Relaxed point defects in CaLa2Se4 (I-42d)

Each is one defect in a periodic cell, named by the atoms that it adds and removes. Nearby atoms may have rearranged, and its site needn't be the most stable one. Unless it was free, the lattice is the bulk crystal's, which may come from another functional.

Ca in place of one Se atom (Ca9La16Se31, charge +3, atomic moments summing to 0.4 μB), loosely relaxed in r2SCAN+rVV10:
56
Lattice="-8.9865 8.9865 0 8.9865 8.9865 0 0 8.9865 -9.0642" pbc="T T T"
Ca 0.016 17.949 -9.027
Se 2.903 17.308 -8.573
Se -2.843 18.628 -8.612
Se 6.151 18.655 -8.558
Se -6.265 17.447 -8.426
La -5.249 20.331 -8.144
La 3.338 20.212 -7.962
La -3.333 15.741 -7.93
La 5.641 15.754 -7.926
Se -6.081 14.122 -7.277
Se 2.898 14.109 -7.278
Se -2.889 12.843 -7.24
Se -2.796 21.845 -7.245
Ca 0.909 10.206 -6.858
Ca -0.058 13.668 -6.767
Ca 0.038 22.469 -6.776
Se -0.504 7.779 -6.268
Se -0.666 16.439 -6.325
Se 0.619 19.602 -6.298
La 2.269 16.802 -5.663
La -2.26 19.165 -5.662
La -2.411 10.21 -5.562
La -6.563 16.498 -5.498
Se 3.34 10.609 -5.253
Se -5.248 10.587 -5.001
Se -3.744 16.409 -4.956
Se 5.189 16.353 -5.006
Ca -4.48 13.445 -4.51
Ca 4.437 13.476 -4.535
Se -1.623 12.843 -4.062
Se 1.578 14.125 -4.067
Se 7.348 12.844 -4.038
Se -7.408 14.069 -4.022
La -1.147 6.778 -3.375
La -1.148 15.701 -3.424
La 1.105 20.197 -3.376
La 1.057 11.242 -3.285
Se -1.653 18.656 -2.78
Se 1.619 8.313 -2.709
Se -1.627 9.668 -2.704
Se 1.624 17.293 -2.742
Ca -4.496 8.981 -2.294
Ca 4.496 8.962 -2.139
Se 3.844 11.844 -1.857
Se -5.146 11.915 -1.908
Se -3.86 6.143 -1.758
Se -3.824 15.097 -1.778
La -2.187 12.359 -1.166
La 2.26 5.691 -1.114
La 6.721 12.335 -1.096
La 2.253 14.63 -1.129
Se -0.654 6.065 -0.457
Ca -0.137 17.807 -0.461
Se 0.677 11.871 -0.421
Se -0.669 15.036 -0.433
Se 0.652 2.723 -0.179

Ca in place of one Se atom (Ca9La16Se31, charge +1, atomic moments summing to 0.5 μB), relaxed in r2SCAN+rVV10:
56
Lattice="-8.9865 8.9865 0 8.9865 8.9865 0 0 8.9865 -9.0642" pbc="T T T"
Ca 0.021 17.962 -9.028
Se 2.903 17.314 -8.561
Se -2.819 18.612 -8.593
Se 6.154 18.656 -8.57
Se -6.244 17.433 -8.455
La -5.242 20.368 -8.158
La -3.346 15.743 -7.92
La 5.662 15.76 -7.911
La 3.332 20.213 -7.944
Se -2.898 12.852 -7.257
Se -6.098 14.133 -7.28
Se 2.893 14.128 -7.262
Se -2.761 21.879 -7.21
Ca 0.983 10.265 -6.853
Ca -0.062 13.621 -6.755
Ca 0.04 22.491 -6.776
Se -0.537 7.699 -6.325
Se -0.662 16.421 -6.314
Se 0.6 19.6 -6.288
La 2.266 16.804 -5.668
La -2.328 19.162 -5.658
La -2.332 10.201 -5.578
La -6.597 16.59 -5.477
Se 3.505 10.599 -5.186
Se -5.218 10.579 -5.033
Se 5.182 16.343 -4.997
Se -3.757 16.353 -4.955
Ca -4.492 13.436 -4.519
Ca 4.446 13.455 -4.54
Se 1.586 14.139 -4.064
Se -1.654 12.83 -4.047
Se 7.353 12.846 -4.008
Se -7.41 14.093 -4.032
La -1.144 6.778 -3.383
La -1.166 15.677 -3.425
La 1.106 20.203 -3.4
La 1.063 11.243 -3.321
Se 1.622 17.304 -2.75
Se -1.661 18.636 -2.781
Se 1.609 8.303 -2.672
Se -1.646 9.642 -2.698
Ca -4.503 8.99 -2.295
Ca 4.476 8.982 -2.16
Se -5.183 11.92 -1.96
Se -3.868 6.148 -1.757
Se 3.855 11.86 -1.818
Se -3.849 15.116 -1.755
La -2.254 3.345 -1.091
La 2.246 5.666 -1.106
La -2.239 12.322 -1.13
La 2.24 14.617 -1.138
Se -0.666 6.083 -0.461
Se -0.672 15.033 -0.468
Se 0.675 11.861 -0.419
Ca -0.124 17.812 -0.44
Se 0.644 2.739 -0.257

Ca in place of one Se atom (Ca9La16Se31, charge -1, atomic moments summing to 0.5 μB), loosely relaxed in r2SCAN+rVV10:
56
Lattice="-8.9865 8.9865 0 8.9865 8.9865 0 0 8.9865 -9.0642" pbc="T T T"
Ca 0.025 17.96 -9.031
Se 2.893 17.305 -8.555
Se -2.791 18.616 -8.589
Se 6.128 18.657 -8.595
Se -6.218 17.432 -8.469
La -5.211 20.372 -8.17
La -3.355 15.764 -7.932
La 5.661 15.765 -7.903
La 3.328 20.208 -7.933
Se -2.915 12.875 -7.273
Se -6.11 14.124 -7.289
Se 2.896 14.12 -7.253
Se -2.752 21.892 -7.199
Ca 1.042 10.26 -6.796
Ca 0.035 22.493 -6.786
Ca -0.063 13.58 -6.729
Se -0.542 7.7 -6.369
Se -0.64 16.391 -6.325
Se 0.589 19.593 -6.272
La 2.262 16.804 -5.663
La -2.365 19.139 -5.655
La -2.277 10.218 -5.604
La -6.582 16.59 -5.464
Se 3.537 10.613 -5.159
Se -5.207 10.576 -5.044
Se -3.728 16.348 -4.953
Se 5.18 16.33 -4.996
Ca 4.45 13.447 -4.544
Ca -4.51 13.456 -4.533
Se -1.668 12.844 -4.057
Se 1.593 14.137 -4.059
Se 7.345 12.851 -3.996
Se -7.423 14.094 -4.023
La -1.118 6.792 -3.416
La 1.027 11.23 -3.354
La -1.171 15.684 -3.43
La 1.101 20.211 -3.393
Se -1.657 18.638 -2.768
Se 1.609 8.305 -2.658
Se -1.671 9.639 -2.7
Se 1.626 17.311 -2.74
Ca -4.503 8.995 -2.305
Ca 4.471 8.991 -2.145
Se -5.198 11.923 -1.975
Se -3.876 6.154 -1.764
Se 3.858 11.862 -1.81
Se -3.865 15.129 -1.746
La -2.248 3.352 -1.087
La 2.233 5.624 -1.1
La -2.266 12.332 -1.129
La 2.235 14.596 -1.149
Se -0.673 6.089 -0.487
Se -0.672 15.038 -0.479
Se 0.677 11.847 -0.419
Ca -0.134 17.82 -0.402
Se 0.64 2.739 -0.237

La in place of one Se atom (Ca8La17Se31, charge +1, atomic moments summing to 1.1 μB), loosely relaxed in r2SCAN+rVV10:
56
Lattice="-8.9865 8.9865 0 8.9865 8.9865 0 0 8.9865 -9.0642" pbc="T T T"
Ca 0.041 17.942 -9.047
Se -2.774 18.615 -8.605
Se 6.104 18.644 -8.582
Se 2.897 17.268 -8.544
Se -6.165 17.389 -8.498
La -5.225 20.257 -8.158
La 3.33 20.197 -7.968
La 5.653 15.75 -7.921
La -3.396 15.76 -7.948
Se -2.904 12.85 -7.274
Se 2.841 14.031 -7.253
Se -6.104 14.113 -7.29
Se -2.762 21.864 -7.242
Ca -0.134 13.772 -6.824
Ca 0.049 22.484 -6.794
La 1.019 10.655 -6.384
Se -0.525 7.818 -6.33
Se -0.676 16.488 -6.309
Se 0.639 19.63 -6.31
La -2.392 10.211 -5.592
La 2.256 16.785 -5.65
La -2.255 19.167 -5.647
La -6.585 16.631 -5.527
Se 3.708 10.597 -5.161
Se -5.251 10.564 -5.019
Se -3.741 16.344 -4.96
Se 5.174 16.324 -5.016
Ca -4.529 13.462 -4.536
Ca 4.436 13.453 -4.516
Se -1.718 12.847 -4.052
Se 1.543 14.117 -4.067
Se 7.358 12.846 -4.021
Se -7.422 14.09 -4.037
La -1.128 6.782 -3.413
La 0.917 11.16 -3.414
La -1.163 15.697 -3.399
La 1.108 20.195 -3.374
Se 1.611 8.286 -2.681
Se -1.694 9.637 -2.716
Se 1.604 17.291 -2.734
Se -1.635 18.634 -2.746
Ca -4.529 8.96 -2.296
Ca 4.474 8.986 -2.196
Se -5.183 11.914 -1.939
Se -3.855 6.123 -1.789
Se 3.862 11.855 -1.822
Se -3.849 15.115 -1.752
La -2.223 12.322 -1.154
La 2.246 14.573 -1.167
La 2.255 5.659 -1.106
La 6.731 12.308 -1.104
Se -0.667 6.08 -0.483
Se 0.682 11.817 -0.505
Se -0.663 15.017 -0.443
Ca -0.074 17.809 -0.275
Se 0.652 2.692 -0.182

La in place of one Se atom (Ca8La17Se31, charge +3, atomic moments summing to 1.1 μB), loosely relaxed in r2SCAN+rVV10:
56
Lattice="-8.9865 8.9865 0 8.9865 8.9865 0 0 8.9865 -9.0642" pbc="T T T"
Ca 0.019 17.933 -8.999
Se 2.904 17.27 -8.572
Se -2.829 18.619 -8.629
Se 6.109 18.64 -8.581
Se -6.307 17.5 -8.384
La -5.259 20.29 -8.151
La 5.643 15.729 -7.94
La -3.364 15.755 -7.936
La 3.323 20.198 -7.95
Se -2.892 12.828 -7.262
Se -6.078 14.126 -7.293
Se 2.84 14.053 -7.27
Se -2.786 21.844 -7.261
Ca -0.116 13.817 -6.94
Ca 0.041 22.48 -6.757
La 0.874 10.568 -6.532
Se -0.524 7.823 -6.29
Se -0.679 16.492 -6.32
Se 0.619 19.611 -6.295
La 2.26 16.783 -5.658
La -2.498 10.141 -5.59
La -2.277 19.169 -5.646
La -6.557 16.552 -5.534
Se 3.541 10.607 -5.142
Se -5.281 10.567 -4.999
Se 5.176 16.322 -5.015
Se -3.725 16.358 -4.958
Ca -4.473 13.445 -4.537
Ca 4.444 13.46 -4.525
Se -1.508 12.743 -4.167
Se 1.58 14.078 -4.077
Se 7.342 12.846 -4.029
Se -7.41 14.07 -4.04
La -1.135 6.776 -3.408
La -1.129 15.681 -3.421
La 1.087 20.186 -3.373
La 1.127 11.206 -3.125
Se -1.638 18.632 -2.767
Se 1.63 8.303 -2.711
Se -1.61 9.661 -2.724
Se 1.616 17.273 -2.734
Ca -4.5 8.976 -2.316
Ca 4.512 8.955 -2.174
Se -5.157 11.901 -1.933
Se -3.872 6.15 -1.763
Se 3.845 11.857 -1.806
Se -3.812 15.061 -1.803
La -2.222 12.339 -1.182
La 2.262 5.66 -1.134
La 6.718 12.323 -1.104
La 2.246 14.64 -1.133
Se -0.67 6.098 -0.502
Se 0.658 11.874 -0.377
Se -0.672 15.026 -0.435
Ca -0.113 17.827 -0.344
Se 0.643 2.755 -0.226

La in place of one Se atom (Ca8La17Se31, charge +5), loosely relaxed in r2SCAN+rVV10:
56
Lattice="-8.9865 8.9865 0 8.9865 8.9865 0 0 8.9865 -9.0642" pbc="T T T"
Ca 0.046 17.932 -9.019
Se 3.028 17.344 -8.594
Se -2.919 18.585 -8.635
Se 6.399 18.643 -8.452
Se -6.516 17.533 -8.386
La -5.292 20.347 -8.16
La 3.339 20.246 -7.982
La -3.255 15.68 -7.908
La 5.7 15.724 -7.927
Se 2.945 14.142 -7.303
Se -6.009 14.167 -7.292
Se -2.786 12.772 -7.207
Se -2.797 21.81 -7.25
La 0.444 10.165 -6.983
Ca 0.043 13.8 -6.83
Ca 0.061 22.486 -6.755
Se -0.643 16.476 -6.338
Se 0.646 19.591 -6.327
Se -0.561 7.598 -6.193
La 2.306 16.813 -5.692
La -2.204 19.177 -5.722
La -6.563 16.514 -5.473
La -2.637 10.129 -5.432
Se 2.924 10.667 -5.365
Se -5.326 10.624 -5.008
Se 5.176 16.328 -4.973
Se -3.743 16.481 -4.981
Ca -4.451 13.479 -4.519
Ca 4.433 13.476 -4.54
Se -1.497 12.706 -4.155
Se 7.349 12.838 -4.055
Se 1.584 14.109 -4.074
Se -7.384 14.066 -4.027
La -1.127 15.655 -3.48
La 1.085 20.209 -3.408
La -1.14 6.73 -3.325
La 1.08 11.234 -3.108
Se 1.668 17.278 -2.795
Se -1.68 18.654 -2.847
Se 1.64 8.306 -2.682
Se -1.594 9.639 -2.679
Ca -4.495 8.95 -2.238
Ca 4.535 8.908 -2.146
Se 3.88 11.787 -1.891
Se -5.141 11.901 -1.93
Se -3.756 15.054 -1.824
Se -3.85 6.125 -1.719
La -2.188 12.341 -1.169
La 2.265 14.61 -1.151
La 2.325 5.709 -1.146
La 6.726 12.331 -1.124
Ca -0.141 17.741 -0.705
Se -0.649 15.001 -0.464
Se -0.606 6.051 -0.444
Se 0.666 2.766 -0.287
Se 0.689 11.895 -0.338

La in place of one Se atom (Ca8La17Se31, charge -1), loosely relaxed in r2SCAN+rVV10:
56
Lattice="-8.9865 8.9865 0 8.9865 8.9865 0 0 8.9865 -9.0642" pbc="T T T"
Ca 0.034 17.966 -9.049
Se 3.007 17.364 -8.582
Se -2.859 18.633 -8.571
Se -6.287 17.402 -8.501
Se 6.443 18.629 -8.494
La -5.437 20.324 -8.145
La -3.394 15.769 -7.922
La 5.738 15.796 -7.866
La 3.38 20.243 -7.915
Se -2.945 12.926 -7.267
Se -6.133 14.126 -7.283
Se 2.886 14.142 -7.274
Se -2.829 21.849 -7.22
La 0.352 9.997 -6.871
Ca 0.028 22.42 -6.778
Ca -0.037 13.546 -6.711
Se -0.653 16.406 -6.345
Se 0.61 19.571 -6.284
Se -0.583 7.247 -6.244
La 2.298 16.788 -5.731
La -2.343 19.166 -5.67
La -2.158 10.41 -5.568
La -6.672 16.621 -5.499
Se 3.351 10.557 -5.266
Se -5.159 10.584 -5.05
Se 5.147 16.298 -4.967
Se -3.771 16.394 -4.965
Ca 4.431 13.426 -4.551
Ca -4.497 13.476 -4.514
Se 1.601 14.131 -4.057
Se 7.344 12.832 -4.001
Se -1.67 12.93 -3.999
Se -7.372 14.076 -3.989
La -1.155 15.728 -3.464
La -1.163 6.784 -3.381
La -7.81 11.242 -3.414
La 0.99 11.2 -3.443
Se 1.693 17.305 -2.858
Se -1.676 18.65 -2.81
Se -1.659 9.674 -2.652
Se 1.601 8.295 -2.635
Ca -4.47 8.991 -2.359
Ca 4.45 8.969 -2.206
Se -5.105 11.919 -1.949
Se 3.928 11.823 -1.814
Se -3.868 6.143 -1.746
Se -3.824 15.151 -1.729
La 2.247 14.548 -1.162
La -2.183 3.332 -1.055
La 2.27 5.683 -1.1
La -2.229 12.341 -1.11
Ca 0.02 17.804 -0.657
Se -0.655 6.084 -0.452
Se -0.636 15.036 -0.524
Se 0.729 2.777 -0.352
Se 0.71 11.828 -0.437

La in place of one Se atom (Ca8La17Se31, charge +2, atomic moments summing to 1.5 μB), relaxed in r2SCAN+rVV10:
56
Lattice="-8.9865 8.9865 0 8.9865 8.9865 0 0 8.9865 -9.0642" pbc="T T T"
Ca 0.024 17.958 -9.023
Se 2.936 17.313 -8.579
Se -2.832 18.625 -8.598
Se -6.239 17.396 -8.496
Se 6.244 18.66 -8.518
La -5.307 20.279 -8.16
La -3.354 15.753 -7.928
La 5.67 15.764 -7.908
La 3.345 20.214 -7.948
Se -6.087 14.108 -7.279
Se 2.856 14.086 -7.271
Se -2.901 12.857 -7.248
Se -2.814 21.855 -7.234
Ca -0.098 13.7 -6.79
Ca 0.027 22.485 -6.76
La 0.777 10.294 -6.729
Se -0.551 7.631 -6.254
Se -0.674 16.455 -6.319
Se 0.608 19.598 -6.302
La 2.264 16.796 -5.682
La -2.285 19.174 -5.654
La -6.568 16.534 -5.557
La -2.418 10.221 -5.521
Se 3.435 10.605 -5.205
Se -5.258 10.592 -5.021
Se 5.164 16.349 -4.987
Se -3.742 16.395 -4.952
Ca -4.491 13.466 -4.513
Ca 4.433 13.462 -4.545
Se 1.574 14.117 -4.068
Se -1.638 12.845 -4.037
Se 7.342 12.845 -4.026
Se -7.403 14.075 -4.017
La -1.143 6.767 -3.371
La -1.153 15.699 -3.421
La 1.114 20.202 -3.403
La 1.09 11.253 -3.218
Se 1.633 17.29 -2.781
Se -1.658 18.65 -2.78
Se 1.62 8.312 -2.717
Se -1.619 9.657 -2.679
Ca -4.498 8.97 -2.288
Ca 4.49 8.965 -2.168
Se -5.131 11.906 -1.936
Se -3.853 6.131 -1.758
Se 3.866 11.846 -1.816
Se -3.827 15.109 -1.755
La -2.249 3.349 -1.089
La 2.26 5.673 -1.115
La -2.214 12.356 -1.142
La 2.253 14.633 -1.131
Se -0.654 6.089 -0.454
Ca -0.066 17.823 -0.49
Se 0.67 11.89 -0.378
Se -0.665 15.045 -0.443
Se 0.678 2.772 -0.31

La in place of one Se atom (Ca8La17Se31, charge +4, atomic moments summing to 0.5 μB), relaxed in r2SCAN+rVV10:
56
Lattice="-8.9865 8.9865 0 8.9865 8.9865 0 0 8.9865 -9.0642" pbc="T T T"
Ca 0.042 17.949 -9.029
Se 3.016 17.346 -8.6
Se -2.903 18.591 -8.601
Se 6.418 18.632 -8.459
Se -6.451 17.483 -8.406
La -5.324 20.316 -8.156
La 3.359 20.23 -7.983
La -3.268 15.69 -7.897
La 5.703 15.745 -7.915
Se -6.004 14.137 -7.287
Se 2.942 14.141 -7.299
Se -2.762 12.773 -7.21
Se -2.814 21.819 -7.238
La 0.337 10.134 -7.028
Ca 0.045 13.766 -6.776
Ca 0.06 22.479 -6.773
Se -0.645 16.471 -6.325
Se 0.646 19.596 -6.33
Se -0.563 7.537 -6.2
La 2.309 16.814 -5.711
La -2.222 19.18 -5.705
La -6.562 16.527 -5.492
La -2.55 10.18 -5.409
Se 3.011 10.628 -5.379
Se -5.285 10.62 -5.018
Se 5.181 16.343 -4.964
Se -3.745 16.472 -4.963
Ca 4.423 13.458 -4.557
Ca -4.465 13.481 -4.497
Se -1.6 12.798 -4.063
Se 7.352 12.845 -4.051
Se 1.571 14.114 -4.086
Se -7.379 14.071 -4.024
La -1.141 15.674 -3.458
La 1.11 20.214 -3.424
La -1.14 6.737 -3.318
La 1.034 11.224 -3.249
Se 1.68 17.281 -2.833
Se -1.671 18.656 -2.837
Se 1.622 8.306 -2.69
Se -1.624 9.635 -2.642
Ca 4.511 8.924 -2.164
Ca -4.499 8.953 -2.232
Se 3.881 11.794 -1.899
Se -5.135 11.902 -1.924
Se -3.781 15.081 -1.786
Se -3.846 6.12 -1.715
La 2.26 14.594 -1.159
La 2.3 5.704 -1.129
La -2.184 12.347 -1.145
La 6.731 12.323 -1.129
Ca -0.073 17.753 -0.712
Se -0.645 15.011 -0.455
Se -0.619 6.058 -0.429
Se 0.706 11.878 -0.391
Se 0.681 2.789 -0.311

La in place of one Ca atom (Ca15La33Se64, charge +1), relaxed in r2SCAN+rVV10:
112
Lattice="8.9865 8.9865 -9.0642 8.9865 8.9865 9.0642 8.9865 -8.9865 -9.0642" pbc="T T T"
Se 18.622 1.607 -15.426
La 15.704 1.171 -14.696
Se 14.143 -1.61 -14.074
Se 16.359 3.831 -13.119
La 19.129 2.242 -12.466
Se 16.359 0.652 -11.803
Ca 13.477 0 -11.321
Se 14.141 -2.875 -10.861
Se 12.823 2.877 -10.856
Se 14.136 6.112 -10.853
Se 23.124 6.104 -10.854
La 11.242 -3.315 -10.202
La 15.723 3.333 -10.192
La 11.262 5.606 -10.206
La 20.214 5.647 -10.204
Se 9.645 -6.086 -9.565
Se 9.639 2.883 -9.539
Se 18.628 2.875 -9.549
Se 17.316 6.106 -9.541
Se 11.867 -0.656 -8.586
Se 15.096 0.655 -8.577
Se 11.887 8.325 -8.563
Se 20.856 8.33 -8.587
La 14.643 -2.249 -7.936
La 12.32 2.242 -7.927
La 14.661 6.729 -7.928
La 23.583 6.709 -7.923
Se 11.861 -3.838 -7.28
Se 15.096 3.83 -7.272
Se 20.849 5.147 -7.278
Se 11.866 5.151 -7.277
Ca 8.979 -4.479 -6.798
Ca 8.991 4.478 -6.795
Ca 17.973 4.493 -6.805
Se 8.335 7.381 -6.364
Se 8.325 -1.612 -6.324
Se 9.646 1.611 -6.323
Se 18.625 1.612 -6.33
Se 17.319 7.371 -6.325
Se 18.624 10.602 -6.324
La 11.228 -1.16 -5.664
La 6.743 1.158 -5.664
La 15.729 1.152 -5.663
La 20.217 7.83 -5.666
La 15.727 10.14 -5.666
La 11.254 7.818 -5.63
Se 5.141 -1.612 -5.002
Se 14.138 -1.614 -5.007
Se 12.829 1.611 -5.002
Se 14.144 7.366 -5.005
Se 12.815 10.597 -5.01
Se 21.8 10.606 -5.006
Ca 13.473 -4.494 -4.533
Ca 4.497 4.494 -4.533
Ca 13.479 4.488 -4.536
Se 10.596 -3.846 -4.059
Se 7.375 3.844 -4.06
Se 16.363 3.828 -4.051
Se 10.598 5.153 -4.055
Se 19.591 5.157 -4.057
Se 16.352 12.813 -4.057
La 7.824 -2.245 -3.402
La 10.147 2.242 -3.401
La 19.149 2.266 -3.435
La 7.828 6.743 -3.402
La 16.814 6.74 -3.4
La 19.131 11.231 -3.399
Se 10.597 -0.661 -2.746
Se 16.367 0.648 -2.707
Se 7.374 0.658 -2.745
Se 10.597 8.332 -2.74
Se 19.587 8.333 -2.745
Se 16.357 9.637 -2.744
Ca 4.506 0.007 -2.266
Ca 13.464 -0.007 -2.266
Ca 13.479 8.986 -2.257
Se 3.834 2.882 -1.791
Se 12.821 2.875 -1.789
Se 14.134 6.109 -1.792
Se 12.815 11.861 -1.798
La 6.744 3.338 -1.14
La 15.696 3.377 -1.142
La 11.234 5.653 -1.13
La 15.714 12.299 -1.137
Se 9.641 2.881 -0.476
Se 8.329 6.112 -0.485
Se 17.317 6.102 -0.475
Se 17.312 15.072 -0.5
Ca 8.985 0 -0.005
Ca 8.985 8.986 -0.002
Ca 17.971 8.986 0
Se 6.101 0.655 0.478
Se 15.071 0.658 0.502
Se 11.861 8.329 0.486
Se 15.09 9.641 0.479
La 3.374 2.273 1.141
La 12.296 2.255 1.135
La 14.637 6.742 1.137
La 12.315 11.233 1.127
Se 6.107 3.836 1.786
Se 15.09 3.833 1.786
Se 11.86 5.154 1.792
Se 15.096 12.821 1.785
Ca 8.984 4.493 2.259
Se 8.332 7.374 2.735
La 11.229 7.833 3.399
Se 12.819 10.6 4.057
Ca 13.477 4.498 4.528
Se 10.594 5.156 5.013
La 7.809 6.715 5.629
Se 10.591 8.334 6.357
La 8.987 8.987 9.061

Ca in place of one La atom (Ca17La31Se64, charge -1), relaxed in r2SCAN+rVV10:
112
Lattice="8.9865 8.9865 -9.0642 8.9865 8.9865 9.0642 8.9865 -8.9865 -9.0642" pbc="T T T"
Se 18.599 1.611 -15.376
La 15.726 1.154 -14.728
Se 14.134 -1.623 -14.067
Se 16.354 3.837 -13.113
La 19.138 2.244 -12.475
Se 16.351 0.648 -11.807
Ca 13.475 -0.005 -11.32
Se 12.828 2.878 -10.85
Se 14.141 6.108 -10.859
Se 14.135 -2.876 -10.848
Se 23.126 6.113 -10.85
La 11.244 -3.382 -10.165
La 15.731 3.332 -10.197
La 20.226 5.645 -10.2
La 11.24 5.674 -10.185
Se 9.611 -6.102 -9.549
Se 9.641 2.881 -9.537
Se 18.633 2.874 -9.539
Se 17.327 6.103 -9.543
Ca 8.993 -0.001 -9.071
Se 11.867 -0.652 -8.587
Se 15.097 0.654 -8.58
Se 20.857 8.329 -8.584
Se 11.903 8.354 -8.586
La 14.648 -2.26 -7.924
La 12.317 2.246 -7.931
La 23.638 6.741 -7.927
La 14.648 6.754 -7.937
Se 11.901 -3.859 -7.277
Se 15.097 3.84 -7.282
Se 11.866 5.144 -7.276
Se 20.854 5.144 -7.276
Ca 9.025 -4.514 -6.818
Ca 8.992 4.498 -6.791
Ca 17.975 4.496 -6.792
Se 8.335 -1.624 -6.326
Se 9.641 1.616 -6.323
Se 18.633 1.622 -6.322
Se 8.331 7.365 -6.315
Se 17.326 7.365 -6.321
Se 18.626 10.6 -6.317
La 11.24 -1.179 -5.679
La 6.741 1.157 -5.665
La 15.731 1.162 -5.665
La 20.22 7.825 -5.662
La 11.245 7.876 -5.698
La 15.685 10.163 -5.691
Se 5.152 -1.618 -5.012
Se 14.14 -1.613 -5.002
Se 12.827 1.619 -5.012
Se 14.136 7.371 -5.013
Se 12.798 10.613 -5.03
Se 21.804 10.604 -5.005
Ca 4.496 -4.494 -4.531
Ca 4.491 4.484 -4.505
Ca 13.475 4.502 -4.542
Se 10.603 -3.839 -4.05
Se 16.351 3.845 -4.055
Se 10.602 5.148 -4.055
Se 7.37 3.831 -4.043
Se 19.589 5.151 -4.049
Se 16.362 12.831 -4.039
La 7.828 -2.253 -3.401
La 10.144 2.245 -3.399
La 19.139 2.252 -3.386
La 7.829 6.731 -3.393
La 16.816 6.748 -3.404
La 19.13 11.236 -3.397
Se 10.611 -0.659 -2.752
Se 7.377 0.646 -2.761
Se 16.354 0.656 -2.75
Se 16.357 9.648 -2.755
Se 10.602 8.331 -2.75
Se 19.589 8.333 -2.744
Ca 13.483 0.004 -2.267
Ca 13.477 9 -2.292
Ca 4.488 0.024 -2.212
Se 3.813 2.87 -1.766
Se 12.818 2.88 -1.793
Se 14.134 6.119 -1.794
Se 12.828 11.868 -1.786
La 6.701 3.312 -1.11
La 15.726 3.341 -1.135
La 11.232 5.656 -1.138
La 15.727 12.322 -1.132
Se 9.641 2.883 -0.481
Se 8.338 6.118 -0.477
Se 17.317 6.119 -0.482
Se 17.321 15.107 -0.472
Ca 0.04 0.023 0.021
Ca 8.997 -0.003 -0.009
Ca 8.988 8.987 -0.006
Se 6.164 0.638 0.468
Se 15.1 0.652 0.477
Se 11.867 8.335 0.478
Se 15.1 9.641 0.477
Ca 3.307 2.247 1.133
La 12.316 2.246 1.133
La 14.65 6.739 1.13
La 12.321 11.233 1.133
Se 15.1 3.842 1.789
Se 6.164 3.854 1.796
Se 11.871 5.151 1.785
Se 15.1 12.825 1.79
Ca 8.997 4.499 2.274
Se 8.342 7.38 2.746
La 11.24 7.836 3.402
Se 12.827 10.602 4.053
Ca 4.488 4.472 4.477
Se 10.61 5.153 5.018
La 7.827 6.744 5.667
Se 10.603 8.333 6.316
